Relaxed crystal structures

Pd2HgP2S2 (P21/c), relaxed in r2SCAN+rVV10:
{"group": "P2_1/c", "cell": {"a": 9.286, "b": 5.613, "c": 5.662, "beta": 98.74}, "sites": [["Hg", "2c", 0, 0.5, 0], ["Pd", "4e", 0.2957, -0.0016, 0.0804], ["P", "4e", 0.2455, 0.6171, 0.9478], ["S", "4e", 0.3625, 0.3901, 0.2106]]}

HgPdS2 (P21/c), relaxed in r2SCAN+rVV10:
{"group": "P2_1/c", "cell": {"a": 6.187, "b": 4.432, "c": 6.45, "beta": 113.15}, "sites": [["Pd", "2a", 0, 0, 0], ["Hg", "2d", 0.5, 0, 0.5], ["S", "4e", 0.2077, 0.3531, 0.2807]]}

HgPtSeS (P21), relaxed in r2SCAN+rVV10:
{"group": "P2_1", "cell": {"a": 6.237, "b": 4.663, "c": 6.523, "beta": 113.61}, "sites": [["Pt", "2a", -0.0018, 0, 0.7579], ["Hg", "2a", 0.4917, 0.0037, 0.2362], ["S", "2a", 0.1986, 0.3492, 0.0237], ["Se", "2a", 0.7875, 0.6423, 0.4689]]}

HgNiS2 (P21/c), relaxed in r2SCAN+rVV10:
{"group": "P2_1/c", "cell": {"a": 6.254, "b": 4.221, "c": 6.092, "beta": 113.53}, "sites": [["Ni", "2a", 0, 0, 0], ["Hg", "2d", 0.5, 0, 0.5], ["S", "4e", 0.1902, 0.3587, 0.2772]]}

HgPtS2 (I41/a), relaxed in r2SCAN+rVV10:
{"group": "I4_1/a", "origin": 2, "cell": {"a": 7.74, "c": 10.753}, "sites": [["Pt", "8c", 0, 0, 0], ["Hg", "8d", 0, 0, 0.5], ["S", "16f", 0.0804, 0.0069, 0.2087]]}

HgPt3S4 (P21/c), relaxed in r2SCAN+rVV10:
{"group": "P2_1/c", "cell": {"a": 10.939, "b": 4.725, "c": 6.245, "beta": 103.39}, "sites": [["Pt", "2a", 0, 0, 0], ["Pt", "4e", 0.2305, 0.5185, 0.0631], ["Hg", "2b", 0.5, 0, 0], ["S", "4e", 0.1169, 0.2745, 0.2848], ["S", "4e", 0.343, 0.8284, 0.3211]]}

HgPt4S5 (C2/c), relaxed in r2SCAN+rVV10:
{"group": "C2/c", "cell": {"a": 26.688, "b": 4.769, "c": 6.215, "beta": 101.21}, "sites": [["Hg", "4c", 0.25, 0.25, 0], ["Pt", "8f", 0.0472, 0.2522, 0.0316], ["Pt", "8f", 0.1409, 0.7683, 0.0823], ["S", "4e", 0, 0.0126, 0.25], ["S", "8f", 0.0948, 0.5217, 0.311], ["S", "8f", 0.1864, 0.0777, 0.3322]]}

HgPt4Se2S3 (C2/c), relaxed in r2SCAN+rVV10:
{"group": "C2/c", "cell": {"a": 27.447, "b": 4.823, "c": 6.265, "beta": 103.07}, "sites": [["Hg", "4c", 0.25, 0.25, 0], ["Pt", "8f", 0.0455, 0.2519, 0.0352], ["Pt", "8f", 0.1369, 0.7607, 0.0895], ["S", "4e", 0, 0.0158, 0.25], ["S", "8f", 0.0912, 0.5282, 0.3168], ["Se", "8f", 0.1847, 0.1047, 0.3324]]}

HgPd2Pt2S5 (C2/c), relaxed in r2SCAN+rVV10:
{"group": "C2/c", "cell": {"a": 26.952, "b": 4.695, "c": 6.235, "beta": 102.35}, "sites": [["Hg", "4c", 0.25, 0.25, 0], ["Pt", "8f", 0.0472, 0.2545, 0.0353], ["Pd", "8f", 0.1405, 0.7775, 0.0881], ["S", "4e", 0, 0.0137, 0.25], ["S", "8f", 0.095, 0.5251, 0.3177], ["S", "8f", 0.1876, 0.0916, 0.3397]]}

HgPd2PtS4 (P21/c), relaxed in r2SCAN:
{"group": "P2_1/c", "cell": {"a": 11.071, "b": 4.703, "c": 6.298, "beta": 103.98}, "sites": [["Pt", "2a", 0, 0, 0], ["Pd", "4e", 0.2285, 0.5254, 0.0659], ["Hg", "2b", 0.5, 0, 0], ["S", "4e", 0.116, 0.2737, 0.2871], ["S", "4e", 0.3441, 0.8325, 0.3274]]}

HgPdPt3S5 (C2), relaxed in r2SCAN+rVV10:
{"group": "C2", "cell": {"a": 26.777, "b": 4.743, "c": 6.227, "beta": 101.73}, "sites": [["Hg", "4c", 0.2513, 0.25, 0.7498], ["Pt", "4c", 0.0473, 0.2559, 0.7831], ["Pt", "4c", 0.0471, 0.7496, 0.2834], ["Pd", "4c", 0.1406, 0.7752, 0.8348], ["Pt", "4c", 0.1408, 0.2308, 0.3352], ["S", "2a", 0, 0.0159, 0], ["S", "2b", 0, 0.99, 0.5], ["S", "4c", 0.0947, 0.5242, 0.0657], ["S", "4c", 0.0949, 0.4781, 0.5623], ["S", "4c", 0.1866, 0.0887, 0.0851], ["S", "4c", 0.1872, 0.9219, 0.586]]}

HgPt4S5 (P2/c), relaxed in r2SCAN+rVV10:
{"group": "P2/c", "cell": {"a": 25.857, "b": 4.781, "c": 6.23, "beta": 96.78}, "sites": [["Hg", "4g", 0.4362, 0.6383, 0.6273], ["Pt", "4g", 0.0481, 0.2501, 0.0236], ["Pt", "4g", 0.1444, 0.7505, 0.0708], ["Pt", "4g", 0.2405, 0.2524, 0.1184], ["Pt", "4g", 0.3357, 0.7687, 0.1668], ["S", "2e", 0, 0, 0.25], ["S", "4g", 0.0963, 0.4999, 0.2972], ["S", "4g", 0.1926, -0.0004, 0.3446], ["S", "4g", 0.2889, 0.4986, 0.3926], ["S", "4g", 0.384, 0.0068, 0.438], ["S", "2f", 0.5, 0.7113, 0.25]]}

HgPt4S5 (C2/c), relaxed in r2SCAN+rVV10:
{"group": "C2/c", "cell": {"a": 77.52, "b": 4.788, "c": 6.208, "beta": 95.04}, "sites": [["Hg", "4d", 0.25, 0.25, 0.5], ["Hg", "8f", 0.2094, 0.6409, 0.6592], ["Pt", "8f", 0.016, 0.25, 0.0176], ["Pt", "8f", 0.0481, 0.75, 0.0527], ["Pt", "8f", 0.0802, 0.2501, 0.0878], ["Pt", "8f", 0.1122, 0.7505, 0.1231], ["Pt", "8f", 0.1443, 0.2525, 0.1587], ["Pt", "8f", 0.176, 0.7687, 0.1957], ["S", "4e", 0, 0, 0.25], ["S", "8f", 0.0321, 0.5, 0.2851], ["S", "8f", 0.0641, 0, 0.3202], ["S", "8f", 0.0962, 0.4999, 0.3554], ["S", "8f", 0.1283, -0.0004, 0.3909], ["S", "8f", 0.1604, 0.4984, 0.427], ["S", "8f", 0.1921, 0.0051, 0.4612], ["S", "8f", 0.2299, 0.2765, 0.7696]]}
